Relaxed crystal structures

Cu3PO4 (P-3m1), relaxed in r2SCAN+rVV10:
{"group": "P-3m1", "cell": {"a": 6.302, "c": 5.146}, "sites": [["Cu", "6i", 0.1333, 0.8667, 0.2324], ["P", "2d", "1/3", "2/3", 0.8031], ["O", "2d", "1/3", "2/3", 0.102], ["O", "6i", 0.2017, 0.7983, 0.6932]]}

RbCuTiO3 (Cmcm), relaxed in r2SCAN+rVV10:
{"group": "Cmcm", "cell": {"a": 6.025, "b": 12.128, "c": 5.582}, "sites": [["Rb", "4c", 0, 0.7566, 0.25], ["Cu", "4b", 0, 0.5, 0], ["Ti", "4c", 0, 0.0511, 0.25], ["O", "4c", 0, 0.1924, 0.25], ["O", "8e", 0.2027, 0, 0]]}

CsCuSnO3 (Cmcm), relaxed in r2SCAN+rVV10:
{"group": "Cmcm", "cell": {"a": 6.141, "b": 13.619, "c": 5.799}, "sites": [["Cs", "4c", 0, 0.7502, 0.25], ["Cu", "4b", 0, 0.5, 0], ["Sn", "4c", 0, 0.0533, 0.25], ["O", "4c", 0, 0.1929, 0.25], ["O", "8e", 0.2065, 0, 0]]}

CsCuSnO3 (C2/c), relaxed in r2SCAN+rVV10:
{"group": "C2/c", "cell": {"a": 5.945, "b": 14.045, "c": 5.722, "beta": 85.86}, "sites": [["Cs", "4e", 0, 0.2511, 0.25], ["Cu", "4a", 0, 0, 0], ["Sn", "4e", 0, 0.5527, 0.25], ["O", "4e", 0, 0.6879, 0.25], ["O", "8f", 0.2031, 0.4693, 0.0347]]}

Cs2Cu2TiSnO6 (P2/c), relaxed in r2SCAN+rVV10:
{"group": "P2/n", "cell": {"a": 6.025, "b": 13.362, "c": 5.72, "beta": 87.23}, "sites": [["Cs", "2f", 0.75, 0.5046, 0.25], ["Cs", "2e", 0.75, 1.0005, 0.75], ["Cu", "4g", 0.7511, 0.2601, -0.0004], ["Ti", "2e", 0.25, 0.3049, 0.25], ["Sn", "2f", 0.25, 0.205, 0.75], ["O", "2e", 0.25, 0.4327, 0.25], ["O", "2f", 0.25, 0.0628, 0.75], ["O", "4g", 0.4549, 0.2423, 0.022], ["O", "4g", 0.0479, 0.2788, 0.9875]]}

Cs2Cu2TiSnO6 (P21/m), relaxed in r2SCAN+rVV10:
{"group": "P2_1/m", "cell": {"a": 5.937, "b": 5.737, "c": 13.355, "beta": 97.88}, "sites": [["Cs", "2e", 0.2363, 0.25, 0.0045], ["Cs", "2e", 0.7431, 0.25, 0.5006], ["Cu", "4f", 0.2473, 0.0028, 0.7594], ["Ti", "2e", 0.7258, 0.25, 0.8017], ["Sn", "2e", 0.2327, 0.25, 0.2914], ["O", "2e", 0.198, 0.25, 0.4308], ["O", "2e", 0.6919, 0.25, 0.9264], ["O", "4f", 0.041, 0.5059, 0.2105], ["O", "4f", 0.4645, 0.5054, 0.2691]]}

CsRbCu2TiSnO6 (P21/m), relaxed in r2SCAN+rVV10:
{"group": "P2_1/m", "cell": {"a": 5.895, "b": 5.706, "c": 13.023, "beta": 98.51}, "sites": [["Cs", "2e", 0.2356, 0.25, 0.005], ["Rb", "2e", 0.7443, 0.25, 0.5006], ["Cu", "4f", 0.248, 0.004, 0.7514], ["Ti", "2e", 0.7238, 0.25, 0.7948], ["Sn", "2e", 0.2297, 0.25, 0.3014], ["O", "2e", 0.1952, 0.25, 0.4442], ["O", "2e", 0.6862, 0.25, 0.9221], ["O", "4f", 0.0394, 0.506, 0.2151], ["O", "4f", 0.4655, 0.5058, 0.2814]]}

Cs2Cu2TiGeO6 (P21/m), relaxed in r2SCAN:
{"group": "P2_1/m", "cell": {"a": 5.906, "b": 5.538, "c": 13.448, "beta": 96.63}, "sites": [["Cs", "2e", 0.2363, 0.25, 0.0017], ["Cs", "2e", 0.7449, 0.25, 0.5003], ["Cu", "4f", 0.2421, -0.0091, 0.7519], ["Ti", "2e", 0.7225, 0.25, 0.7947], ["Ge", "2e", 0.2439, 0.25, 0.2924], ["O", "2e", 0.2076, 0.25, 0.4163], ["O", "2e", 0.6954, 0.25, 0.9201], ["O", "4f", 0.0548, 0.4918, 0.2252], ["O", "4f", 0.4625, 0.4916, 0.2723]]}

Cs2Cu2TiGeO6 (P2/c), relaxed in r2SCAN+rVV10:
{"group": "P2/n", "cell": {"a": 5.917, "b": 13.224, "c": 5.518, "beta": 86.32}, "sites": [["Cs", "2f", 0.75, 0.5029, 0.25], ["Cs", "2e", 0.75, 0.0015, 0.75], ["Cu", "4g", 0.7531, 0.2521, 0.9902], ["Ti", "2e", 0.25, 0.296, 0.25], ["Ge", "2f", 0.25, 0.2037, 0.75], ["O", "2e", 0.25, 0.4256, 0.25], ["O", "2f", 0.25, 0.0752, 0.75], ["O", "4g", 0.4524, 0.2297, 0.0146], ["O", "4g", 0.0574, 0.2718, 0.9668]]}

Cs2Cu2TiSiO6 (P2/c), relaxed in r2SCAN+rVV10:
{"group": "P2/n", "cell": {"a": 5.839, "b": 13.24, "c": 5.39, "beta": 86.24}, "sites": [["Cs", "2f", 0.75, 0.5013, 0.25], ["Cs", "2e", 0.75, 0.0017, 0.75], ["Cu", "4g", 0.7546, 0.2484, 0.9886], ["Ti", "2e", 0.25, 0.2917, 0.25], ["Si", "2f", 0.25, 0.2036, 0.75], ["O", "2e", 0.25, 0.4215, 0.25], ["O", "2f", 0.25, 0.0841, 0.75], ["O", "4g", 0.4497, 0.2252, 0.006], ["O", "4g", 0.0644, 0.2663, 0.9551]]}

Cs2Cu2TiGeO6 (P21/m), relaxed in r2SCAN+rVV10:
{"group": "P2_1/m", "cell": {"a": 5.27, "b": 6.227, "c": 14.354, "beta": 90.06}, "sites": [["Cs", "2e", 0.0008, 0.75, 0.3479], ["Cs", "2e", 0.5057, 0.75, 0.1412], ["Cu", "2a", 0, 0, 0], ["Cu", "2d", 0.5, 0, 0.5], ["Ti", "2e", 0.4429, 0.25, 0.3159], ["Ge", "2e", 0.9451, 0.25, 0.1791], ["O", "2e", 0.0963, 0.25, 0.2893], ["O", "2e", 0.6144, 0.25, 0.2035], ["O", "4f", 0.5117, 0.0052, 0.3755], ["O", "4f", 0.0191, 0.0074, 0.1255]]}

Cs2Cu2TiGeO6 (Cm), relaxed in r2SCAN+rVV10:
{"group": "Im", "cell": {"a": 5.264, "b": 6.23, "c": 14.363, "beta": 90.37}, "sites": [["Cs", "2a", 0.5008, 0, 0.8479], ["Cs", "2a", 0.0039, 0, 0.641], ["Cu", "4b", 0.5072, 0.2571, 0.5008], ["Ti", "2a", 0.4407, 0, 0.3174], ["Ge", "2a", 0.9405, 0, 0.1805], ["O", "2a", 0.0932, 0, 0.2908], ["O", "2a", 0.6099, 0, 0.2047], ["O", "4b", 0.5106, 0.245, 0.3765], ["O", "4b", 0.014, 0.2419, 0.1266]]}
